Relaxed structures from a DFT study of benzotriazole adsorbed on α-quartz SiO2(0001) with 9.7 geminal silanols per nm²

They can include metastable forms and reference structures, such as a clean host or a free molecule. Learned potentials proposed many of the starting structures, and made any amorphous part.

A slab (C6H33N3O84Si35), relaxed in r2SCAN+rVV10 with the first 56 atoms held:
161
Lattice="12.8783 0 0 -6.4392 11.153 0 0 0 30" pbc="T T F"
O 4.898 0.035 5
H 0.004 0.703 5.009
O 0.299 1.628 5
H 8.283 2.296 5.009
O 8.578 3.221 5
H 3.683 3.89 5.009
O 3.978 4.815 5
H -0.916 5.483 5.009
O -0.621 6.408 5
H 7.363 7.076 5.009
O 7.658 8.001 5
H 2.764 8.669 5.009
O 3.058 9.595 5
H -1.836 10.263 5.009
H 6.634 0.006 5.192
H 2.035 1.599 5.192
H 10.314 3.192 5.192
H 5.714 4.786 5.192
H 1.115 6.379 5.192
H -3.485 7.972 5.192
H 4.794 9.565 5.192
O 7.541 0.274 5.441
O 2.942 1.867 5.441
O -1.658 3.46 5.441
O 6.621 5.053 5.441
O 2.022 6.647 5.441
O -2.578 8.24 5.441
O 5.701 9.833 5.441
Si 4.106 0.968 6.098
Si -0.493 2.562 6.098
Si 7.786 4.155 6.098
Si 3.187 5.748 6.098
Si -1.413 7.341 6.098
Si 6.866 8.935 6.098
Si 2.267 10.528 6.098
O 9.677 0.513 6.697
O 5.077 2.107 6.697
O 0.478 3.7 6.697
O 8.757 5.293 6.697
O 4.157 6.887 6.697
O -0.442 8.48 6.697
O -5.042 10.073 6.697
O -0.869 1.538 7.291
O 7.41 3.131 7.291
O 2.81 4.724 7.291
O -1.789 6.317 7.291
O 6.49 7.911 7.291
O 1.891 9.504 7.291
O -2.709 11.097 7.291
Si 10.744 0.739 7.89
Si 6.144 2.333 7.89
Si 1.545 3.926 7.89
Si -3.054 5.519 7.89
Si 5.224 7.113 7.89
Si 0.625 8.706 7.89
Si -3.974 10.299 7.89
O 6.612 0.914 8.488
O 2.025 2.512 8.495
O 10.325 4.099 8.462
O 5.694 5.69 8.479
O 1.101 7.293 8.498
O -3.505 8.876 8.482
O 4.755 10.468 8.493
O 10.058 1.572 9.088
O 5.469 3.167 9.099
O 0.863 4.763 9.091
O 9.149 6.346 9.099
O 4.541 7.942 9.097
O -0.061 9.551 9.092
O -4.641 11.141 9.099
Si 1.764 1.481 9.712
Si 10.022 3.072 9.669
Si 5.415 4.663 9.694
Si 0.829 6.252 9.705
Si -3.773 7.843 9.694
Si 4.489 9.434 9.705
Si -0.088 11.043 9.71
O 8.555 3.314 10.292
O 4.925 0.129 10.429
O 0.307 1.694 10.383
O 3.961 4.863 10.362
O -0.633 6.454 10.366
O 7.643 8.035 10.355
O 3.048 9.618 10.413
O 7.511 0.124 10.81
O 2.902 1.72 10.838
O -1.742 3.286 10.818
O 6.552 4.915 10.819
O 1.965 6.476 10.833
O -2.633 8.085 10.816
O 5.645 9.677 10.809
Si 7.875 4.233 11.43
Si 4.198 1.061 11.54
Si -0.429 2.63 11.478
Si 3.257 5.776 11.498
Si -1.332 7.399 11.474
Si 6.943 8.986 11.458
Si 2.334 10.572 11.512
O 8.944 5.326 11.943
O -4.848 10.074 11.937
O 9.857 0.504 12.012
O 0.591 3.771 11.976
O 4.34 6.857 12.013
O -0.246 8.483 11.973
O 5.232 2.169 12.091
O 7.481 3.358 12.724
O 3.72 0.191 12.821
O -0.864 1.79 12.793
O 2.808 4.918 12.789
O -1.786 6.579 12.794
O 6.497 8.171 12.781
O 1.851 9.771 12.831
Si 10.772 0.884 13.292
Si 6.239 2.517 13.319
Si 1.533 4.047 13.271
Si -3.043 5.668 13.254
Si 5.261 7.253 13.285
Si 0.663 8.772 13.291
Si -3.978 10.43 13.255
O 1.514 7.532 13.899
O 6.961 1.22 13.986
O 2.153 2.746 13.968
O -2.317 4.419 13.98
O 6.034 6.039 14.022
O -3.253 9.173 13.982
O 5.074 10.793 14.021
H 1.716 1.887 14.109
H 1.099 6.678 14.147
H -3.658 8.289 14.111
H -1.274 9.416 14.12
H 10.157 3.544 14.15
H 5.665 5.152 14.236
H 7.939 6.366 14.234
H 3.374 7.959 14.236
H 4.671 9.913 14.175
H -5.902 11.061 14.234
O 1.488 0.126 14.255
H 8.889 1.59 14.271
O 9.846 1.781 14.301
H -0.304 4.824 14.279
O 0.655 4.984 14.3
O 8.897 6.561 14.257
O 4.329 8.157 14.283
O 5.487 3.457 14.413
O -0.347 9.387 14.416
H 6.453 0.768 14.69
H 4.918 3 15.083
N 5.066 0.686 15.987
N 4.288 1.71 16.158
H -1.534 9.851 16.275
N -1.987 10.74 16.44
C 3.12 1.278 16.728
H 1.875 3.038 16.902
C -3.226 11.04 16.909
C 1.954 1.971 17.063
C -4.277 10.281 17.422
H -4.209 9.208 17.541
C 0.911 1.223 17.564
C -5.425 10.979 17.739
H -0.02 1.711 17.822
H 6.599 10.438 18.125

A slab (C6H33N3O84Si35), relaxed in r2SCAN+rVV10 with the first 56 atoms held:
161
Lattice="12.8783 0 0 -6.4392 11.153 0 0 0 30" pbc="T T F"
O 4.898 0.035 5
H 0.004 0.703 5.009
O 0.299 1.628 5
H 8.283 2.296 5.009
O 8.578 3.221 5
H 3.683 3.89 5.009
O 3.978 4.815 5
H -0.916 5.483 5.009
O -0.621 6.408 5
H 7.363 7.076 5.009
O 7.658 8.001 5
H 2.764 8.669 5.009
O 3.058 9.595 5
H -1.836 10.263 5.009
H 6.634 0.006 5.192
H 2.035 1.599 5.192
H 10.314 3.192 5.192
H 5.714 4.786 5.192
H 1.115 6.379 5.192
H -3.485 7.972 5.192
H 4.794 9.565 5.192
O 7.541 0.274 5.441
O 2.942 1.867 5.441
O -1.658 3.46 5.441
O 6.621 5.053 5.441
O 2.022 6.647 5.441
O -2.578 8.24 5.441
O 5.701 9.833 5.441
Si 4.106 0.968 6.098
Si -0.493 2.562 6.098
Si 7.786 4.155 6.098
Si 3.187 5.748 6.098
Si -1.413 7.341 6.098
Si 6.866 8.935 6.098
Si 2.267 10.528 6.098
O 9.677 0.513 6.697
O 5.077 2.107 6.697
O 0.478 3.7 6.697
O 8.757 5.293 6.697
O 4.157 6.887 6.697
O -0.442 8.48 6.697
O -5.042 10.073 6.697
O -0.869 1.538 7.291
O 7.41 3.131 7.291
O 2.81 4.724 7.291
O -1.789 6.317 7.291
O 6.49 7.911 7.291
O 1.891 9.504 7.291
O -2.709 11.097 7.291
Si 10.744 0.739 7.89
Si 6.144 2.333 7.89
Si 1.545 3.926 7.89
Si -3.054 5.519 7.89
Si 5.224 7.113 7.89
Si 0.625 8.706 7.89
Si -3.974 10.299 7.89
O 6.611 0.913 8.487
O 2.027 2.514 8.497
O 10.315 4.095 8.46
O 5.692 5.692 8.488
O 1.099 7.292 8.495
O -3.509 8.877 8.488
O 4.781 10.473 8.484
O 10.052 1.567 9.087
O 5.466 3.166 9.098
O 0.86 4.765 9.089
O 9.152 6.345 9.1
O 4.543 7.945 9.094
O -0.061 9.55 9.094
O -4.642 11.143 9.098
Si 1.762 1.482 9.713
Si 10.01 3.067 9.668
Si 5.411 4.66 9.7
Si 0.824 6.254 9.704
Si -3.779 7.84 9.697
Si 4.503 9.44 9.693
Si -0.094 11.043 9.709
O 8.543 3.304 10.293
O 4.917 0.126 10.425
O 0.304 1.7 10.382
O 3.954 4.859 10.364
O -0.634 6.466 10.37
O 7.634 8.022 10.354
O 3.053 9.646 10.369
O 7.502 0.124 10.815
O 2.897 1.716 10.842
O -1.754 3.286 10.813
O 6.542 4.899 10.832
O 1.961 6.483 10.831
O -2.644 8.083 10.826
O 5.646 9.67 10.814
Si 7.863 4.211 11.444
Si 4.188 1.047 11.544
Si -0.435 2.642 11.47
Si 3.249 5.776 11.496
Si -1.34 7.401 11.483
Si 6.936 8.963 11.466
Si 2.351 10.587 11.482
O 9.865 0.524 11.985
O 0.573 3.797 11.957
O 8.934 5.307 11.951
O 4.329 6.857 12.014
O -0.271 8.493 11.996
O -4.844 10.033 11.958
O 5.225 2.139 12.117
O 7.477 3.332 12.735
O 3.706 0.164 12.814
O -0.862 1.805 12.791
O 2.79 4.932 12.792
O -1.797 6.572 12.796
O 6.485 8.149 12.786
O 1.905 9.748 12.789
Si 10.773 0.891 13.275
Si 6.241 2.48 13.341
Si 1.507 4.065 13.261
Si -3.055 5.664 13.258
Si 5.249 7.233 13.292
Si 0.663 8.834 13.279
Si -3.993 10.425 13.276
O 2.116 2.751 13.937
O 6.991 1.191 13.983
O -2.335 4.421 14
O 6.016 6.016 14.025
O 1.421 7.584 13.972
O 5.079 10.787 13.981
H 1.667 1.899 14.088
H -3.662 8.293 14.145
O -3.291 9.201 14.088
O 1.455 0.14 14.245
H 10.143 3.544 14.163
H 5.668 5.116 14.23
H 7.93 6.374 14.233
O 8.886 6.575 14.247
H 1.011 6.711 14.153
H -1.215 9.585 14.227
H 4.671 9.914 14.152
H -5.937 11.08 14.194
H 6.533 0.382 14.276
H 8.892 1.56 14.281
O 9.846 1.768 14.297
H -0.324 4.819 14.296
O 0.63 5.008 14.285
H 3.37 7.959 14.263
O 4.327 8.145 14.294
O -0.255 9.693 14.324
O 5.516 3.433 14.433
H 4.944 2.998 15.132
N 4.405 0.754 15.973
N 4.085 1.99 16.185
H -2.957 10.137 16.314
N -2.976 11.125 16.524
C 2.893 2.038 16.861
C 2.47 0.717 17.078
H 2.417 4.138 17.064
C 2.104 3.12 17.254
C 1.256 0.414 17.69
H -5.517 10.548 17.839
C 0.9 2.825 17.857
C 0.484 1.494 18.07
H 0.246 3.631 18.164
H -0.477 1.318 18.536

A slab (C6H33N3O84Si35), relaxed in r2SCAN+rVV10 with the first 56 atoms held:
161
Lattice="12.8783 0 0 -6.4392 11.153 0 0 0 30" pbc="T T F"
O 4.898 0.035 5
H 0.004 0.703 5.009
O 0.299 1.628 5
H 8.283 2.296 5.009
O 8.578 3.221 5
H 3.683 3.89 5.009
O 3.978 4.815 5
H -0.916 5.483 5.009
O -0.621 6.408 5
H 7.363 7.076 5.009
O 7.658 8.001 5
H 2.764 8.669 5.009
O 3.058 9.595 5
H -1.836 10.263 5.009
H 6.634 0.006 5.192
H 2.035 1.599 5.192
H 10.314 3.192 5.192
H 5.714 4.786 5.192
H 1.115 6.379 5.192
H -3.485 7.972 5.192
H 4.794 9.565 5.192
O 7.541 0.274 5.441
O 2.942 1.867 5.441
O -1.658 3.46 5.441
O 6.621 5.053 5.441
O 2.022 6.647 5.441
O -2.578 8.24 5.441
O 5.701 9.833 5.441
Si 4.106 0.968 6.098
Si -0.493 2.562 6.098
Si 7.786 4.155 6.098
Si 3.187 5.748 6.098
Si -1.413 7.341 6.098
Si 6.866 8.935 6.098
Si 2.267 10.528 6.098
O 9.677 0.513 6.697
O 5.077 2.107 6.697
O 0.478 3.7 6.697
O 8.757 5.293 6.697
O 4.157 6.887 6.697
O -0.442 8.48 6.697
O -5.042 10.073 6.697
O -0.869 1.538 7.291
O 7.41 3.131 7.291
O 2.81 4.724 7.291
O -1.789 6.317 7.291
O 6.49 7.911 7.291
O 1.891 9.504 7.291
O -2.709 11.097 7.291
Si 10.744 0.739 7.89
Si 6.144 2.333 7.89
Si 1.545 3.926 7.89
Si -3.054 5.519 7.89
Si 5.224 7.113 7.89
Si 0.625 8.706 7.89
Si -3.974 10.299 7.89
O 6.595 0.909 8.493
O 2.014 2.507 8.487
O 10.305 4.104 8.494
O 5.723 5.693 8.464
O 1.094 7.282 8.477
O -3.498 8.887 8.501
O 4.775 10.469 8.482
O 10.078 1.581 9.099
O 5.458 3.166 9.088
O 0.87 4.759 9.099
O 9.143 6.354 9.091
O 4.548 7.94 9.098
O -0.058 9.535 9.097
O -4.661 11.144 9.091
Si 1.751 1.483 9.709
Si 10.043 3.074 9.712
Si 5.423 4.665 9.672
Si 0.816 6.256 9.693
Si -3.771 7.843 9.705
Si 4.506 9.437 9.694
Si -0.11 11.027 9.705
O 3.957 4.906 10.299
O 4.887 0.058 10.41
O 0.324 1.723 10.427
O 8.585 3.285 10.381
O -0.639 6.455 10.361
O 7.643 8.042 10.363
O 3.044 9.629 10.354
O 7.484 0.116 10.81
O 2.91 1.716 10.811
O -1.698 3.314 10.838
O 6.539 4.879 10.819
O 1.954 6.511 10.816
O -2.637 8.063 10.837
O 5.647 9.678 10.815
Si 3.274 5.83 11.432
Si 4.174 1.011 11.51
Si -0.401 2.655 11.539
Si 7.851 4.219 11.479
Si -1.343 7.364 11.5
Si 6.948 8.99 11.472
Si 2.344 10.578 11.459
O 9.869 0.513 11.939
O 4.345 6.923 11.943
O 5.256 2.096 12.01
O 8.875 5.354 11.981
O -0.262 8.445 12.015
O -4.838 10.07 11.965
O 0.635 3.762 12.089
O 2.875 4.963 12.729
O 3.694 0.208 12.829
O -0.879 1.786 12.82
O 7.416 3.376 12.792
O -1.787 6.499 12.789
O 6.494 8.172 12.793
O 1.898 9.759 12.779
Si 10.745 0.866 13.255
Si 6.171 2.474 13.291
Si 1.639 4.11 13.32
Si -3.064 5.635 13.277
Si 5.238 7.261 13.253
Si 0.662 8.842 13.284
Si -3.927 10.353 13.282
O -3.072 9.115 13.887
O 6.91 1.228 14.02
O 2.368 2.815 13.982
O -2.452 4.339 13.991
O 5.965 6.009 13.974
O 1.434 7.626 14.021
O 5.039 10.76 13.969
H 9.997 3.473 14.12
H 5.56 5.135 14.147
H -3.489 8.262 14.139
H 4.63 9.881 14.111
H -5.87 10.987 14.114
H 6.506 0.349 14.175
H 8.821 1.491 14.237
H 1.06 6.745 14.241
H 3.345 7.956 14.238
H -1.225 9.546 14.235
O 9.773 1.707 14.261
H 4.288 3.184 14.265
O 5.246 3.373 14.299
H 7.977 6.421 14.276
O 8.936 6.582 14.297
O 4.302 8.151 14.261
O -0.27 9.745 14.284
O 0.879 5.037 14.42
O -4.943 10.953 14.411
H 1.87 2.386 14.709
H 0.306 4.577 15.081
N 0.531 2.263 15.995
H 0.477 0.266 16.241
N -0.299 3.242 16.178
N -0.019 1.126 16.436
C -1.441 2.74 16.746
C 11.607 1.353 16.908
H 10.099 4.425 16.956
C 10.237 3.361 17.098
C 10.601 0.528 17.409
H 4.291 10.611 17.511
C 9.239 2.549 17.592
C 9.418 1.157 17.741
H 8.284 2.981 17.863
H 8.596 0.563 18.121

A slab (C6H33N3O84Si35), relaxed in r2SCAN+rVV10 with the first 56 atoms held:
161
Lattice="12.8783 0 0 -6.4392 11.153 0 0 0 30" pbc="T T F"
O 4.898 0.035 5
H 0.004 0.703 5.009
O 0.299 1.628 5
H 8.283 2.296 5.009
O 8.578 3.221 5
H 3.683 3.89 5.009
O 3.978 4.815 5
H -0.916 5.483 5.009
O -0.621 6.408 5
H 7.363 7.076 5.009
O 7.658 8.001 5
H 2.764 8.669 5.009
O 3.058 9.595 5
H -1.836 10.263 5.009
H 6.634 0.006 5.192
H 2.035 1.599 5.192
H 10.314 3.192 5.192
H 5.714 4.786 5.192
H 1.115 6.379 5.192
H -3.485 7.972 5.192
H 4.794 9.565 5.192
O 7.541 0.274 5.441
O 2.942 1.867 5.441
O -1.658 3.46 5.441
O 6.621 5.053 5.441
O 2.022 6.647 5.441
O -2.578 8.24 5.441
O 5.701 9.833 5.441
Si 4.106 0.968 6.098
Si -0.493 2.562 6.098
Si 7.786 4.155 6.098
Si 3.187 5.748 6.098
Si -1.413 7.341 6.098
Si 6.866 8.935 6.098
Si 2.267 10.528 6.098
O 9.677 0.513 6.697
O 5.077 2.107 6.697
O 0.478 3.7 6.697
O 8.757 5.293 6.697
O 4.157 6.887 6.697
O -0.442 8.48 6.697
O -5.042 10.073 6.697
O -0.869 1.538 7.291
O 7.41 3.131 7.291
O 2.81 4.724 7.291
O -1.789 6.317 7.291
O 6.49 7.911 7.291
O 1.891 9.504 7.291
O -2.709 11.097 7.291
Si 10.744 0.739 7.89
Si 6.144 2.333 7.89
Si 1.545 3.926 7.89
Si -3.054 5.519 7.89
Si 5.224 7.113 7.89
Si 0.625 8.706 7.89
Si -3.974 10.299 7.89
O 6.604 0.914 8.494
O 2.027 2.512 8.493
O 10.328 4.095 8.451
O 5.695 5.695 8.493
O 1.102 7.295 8.502
O -3.508 8.876 8.485
O 4.776 10.471 8.48
O 10.046 1.565 9.084
O 5.464 3.168 9.096
O 0.863 4.766 9.088
O 9.149 6.344 9.1
O 4.543 7.945 9.095
O -0.064 9.552 9.092
O -4.641 11.141 9.099
Si 1.76 1.482 9.71
Si 10.004 3.069 9.653
Si 5.41 4.66 9.702
Si 0.826 6.254 9.708
Si -3.777 7.841 9.697
Si 4.501 9.44 9.691
Si -0.101 11.042 9.715
O 8.533 3.323 10.253
O 4.915 0.127 10.443
O 0.294 1.694 10.366
O 3.95 4.86 10.361
O -0.634 6.462 10.368
O 7.639 8.034 10.357
O 3.052 9.641 10.371
O 7.499 0.122 10.818
O 2.892 1.722 10.84
O -1.773 3.275 10.813
O 6.531 4.892 10.847
O 1.96 6.479 10.84
O -2.64 8.082 10.821
O 5.646 9.681 10.806
Si 7.865 4.202 11.431
Si -0.445 2.635 11.454
Si 3.249 5.767 11.502
Si -1.343 7.393 11.485
Si 6.939 8.984 11.463
Si 2.348 10.581 11.483
Si 4.178 1.054 11.555
O 0.561 3.798 11.922
O 9.864 0.518 11.986
O 8.928 5.299 11.95
O 4.33 6.841 12.032
O -0.268 8.48 11.998
O -4.853 10.066 11.958
O 5.215 2.147 12.129
O 7.511 3.279 12.698
O 3.685 0.196 12.834
O -0.855 1.796 12.781
O 2.785 4.907 12.788
O -1.801 6.556 12.79
O 6.479 8.173 12.781
O 1.898 9.748 12.793
Si 1.483 4.059 13.234
Si 10.78 0.881 13.269
Si 6.253 2.481 13.336
Si -3.058 5.651 13.257
Si 5.258 7.242 13.297
Si 0.651 8.84 13.284
Si -3.974 10.394 13.282
O 2.056 2.719 13.903
O 6.952 1.194 14.029
H 1.594 1.872 14.006
O -2.326 4.402 13.983
O 6.039 6.048 14.047
O 1.395 7.597 14.006
O -3.206 9.15 13.976
O 5.088 10.776 13.973
H 4.676 9.903 14.143
H 6.525 0.33 14.195
H 10.146 3.531 14.158
O 0.607 5.006 14.247
H 5.736 5.115 14.198
H 7.929 6.364 14.241
H 0.992 6.716 14.163
H -3.614 8.279 14.158
H -5.944 10.97 14.179
O 1.446 0.014 14.314
H 8.907 1.547 14.294
O 9.861 1.75 14.306
H -0.347 4.813 14.27
O 8.89 6.544 14.262
H 3.37 7.966 14.259
O 4.326 8.153 14.296
H -1.227 9.558 14.277
O -0.27 9.736 14.297
O 5.591 3.506 14.397
H 5.026 3.206 15.179
N 3.54 1.591 16.246
N 3.948 2.816 16.323
H 1.764 0.686 16.515
N 2.274 1.541 16.678
C 2.925 3.608 16.777
H 3.703 5.629 16.799
C 1.813 2.78 17.002
C 2.85 4.988 16.98
C 0.586 3.282 17.431
C 1.636 5.488 17.408
H -0.275 2.645 17.592
C 0.526 4.648 17.627
H 1.524 6.553 17.567
H -0.408 5.092 17.95
